Relaxed crystal structures

CaTh3As4 (Pm-3m), relaxed in r2SCAN:
{"group": "Pm-3m", "cell": {"a": 6.008}, "sites": [["Ca", "1a", 0, 0, 0], ["Th", "3c", 0, 0.5, 0.5], ["As", "1b", 0.5, 0.5, 0.5], ["As", "3d", 0.5, 0, 0]]}
